Relaxed structures: SrZrO3/BaSnO3 on SrZrO3(001)

Each layer is strained to the substrate's lattice, and an alloy is one ordered cell. In a superlattice, the layers' middles were held while the interfaces relaxed.

A superlattice of the two layers (Ba11O72Sn11Sr13Zr13), relaxed in r2SCAN:
120
Lattice="5.812 0 0 0 5.812 0 0 0 49.4839" pbc="T T T"
O 4.279 1.368 0.134
O 4.448 4.294 0.125
O 0.138 0.005 2.071
Ba 2.915 0 2.1
O 2.788 2.913 2.094
Ba 5.804 2.902 2.096
Sn 0.011 0 4.146
O 4.374 1.464 4.093
O 4.35 4.373 4.094
O 1.468 1.437 4.207
Sn 2.897 2.907 4.152
O 1.437 4.346 4.209
Ba 2.908 0 6.223
O 5.776 0.001 6.221
O 2.943 2.906 6.22
Ba 5.811 2.906 6.222
Sn 0 0 8.29
O 1.453 1.453 8.29
O 4.359 1.453 8.29
Sn 2.906 2.906 8.29
O 1.453 4.359 8.29
O 4.359 4.359 8.29
O 0 0 10.362
Ba 2.906 0 10.362
Ba 0 2.906 10.362
O 2.906 2.906 10.362
Sn 0 0 12.434
O 1.453 1.453 12.434
O 4.359 1.453 12.434
Sn 2.906 2.906 12.434
O 1.453 4.359 12.434
O 4.359 4.359 12.434
O 0 0 14.507
Ba 2.906 0 14.507
Ba 0 2.906 14.507
O 2.906 2.906 14.507
O 1.461 4.37 16.541
Sn 0.005 0 16.577
O 4.351 1.448 16.611
O 1.441 1.466 16.556
Sn 2.898 2.909 16.577
O 4.368 4.35 16.601
Ba 2.907 0.005 18.648
O 2.821 2.924 18.647
Ba 5.808 2.912 18.637
O 0.075 5.793 18.648
O 4.395 1.493 20.599
Sn 5.802 0.006 20.719
Sn 2.915 2.909 20.717
O 4.302 4.416 20.663
O 1.509 1.396 20.817
O 1.443 4.353 20.843
Sr 2.931 0.048 22.685
Ba 0.009 2.927 22.74
O 5.581 0.02 22.76
O 3.063 2.817 22.758
O 1.741 4.631 24.582
O 1.228 1.685 24.738
Zr 2.894 2.892 24.859
Zr 0.036 5.787 24.857
O 4.158 1.236 25.074
O 4.596 4.131 25.095
O 0.39 0.045 26.908
Sr 5.797 2.736 26.903
O 2.522 3.04 26.905
Sr 2.932 5.659 26.865
O 4.148 1.236 28.628
O 4.582 4.133 28.667
Zr 2.916 2.911 28.961
Zr 5.806 5.806 28.962
O 1.245 1.66 29.249
O 1.662 4.563 29.285
Sr 2.87 0.169 31.007
O 3.338 2.791 31.01
Sr 0.038 3.072 31.002
O 5.379 5.714 31.012
O 1.249 1.658 32.738
O 1.657 4.564 32.738
Zr 0 0 33.061
Zr 2.906 2.906 33.061
O 4.155 1.248 33.383
O 4.563 4.154 33.383
O 0.433 0.105 35.114
Sr 5.776 2.737 35.114
O 2.473 3.011 35.114
Sr 2.942 5.643 35.114
O 4.155 1.248 36.844
O 4.563 4.154 36.844
Zr 0 0 37.167
Zr 2.906 2.906 37.167
O 1.249 1.658 37.489
O 1.657 4.564 37.489
Sr 2.87 0.169 39.219
O 3.339 2.801 39.219
Sr 0.036 3.075 39.219
O 5.379 5.707 39.219
O 1.657 4.566 40.949
O 1.249 1.659 40.951
Zr 5.81 0.001 41.27
Zr 2.908 2.907 41.267
O 4.152 1.247 41.593
O 4.565 4.153 41.592
O 0.421 0.107 43.324
Sr 5.778 2.736 43.33
O 2.48 3.016 43.317
Sr 2.937 5.644 43.329
O 4.127 1.227 45.089
O 4.588 4.132 45.096
Zr 2.89 2.903 45.363
Zr 0.012 5.81 45.376
O 1.205 1.706 45.66
O 1.7 4.61 45.662
O 3.247 2.832 47.42
O 5.467 5.752 47.427
Sr 2.899 0.125 47.461
Sr 5.807 3.028 47.459
O 1.355 1.533 49.264
O 1.515 4.46 49.263
Sn 5.795 0.017 49.458
Zr 2.924 2.926 49.458
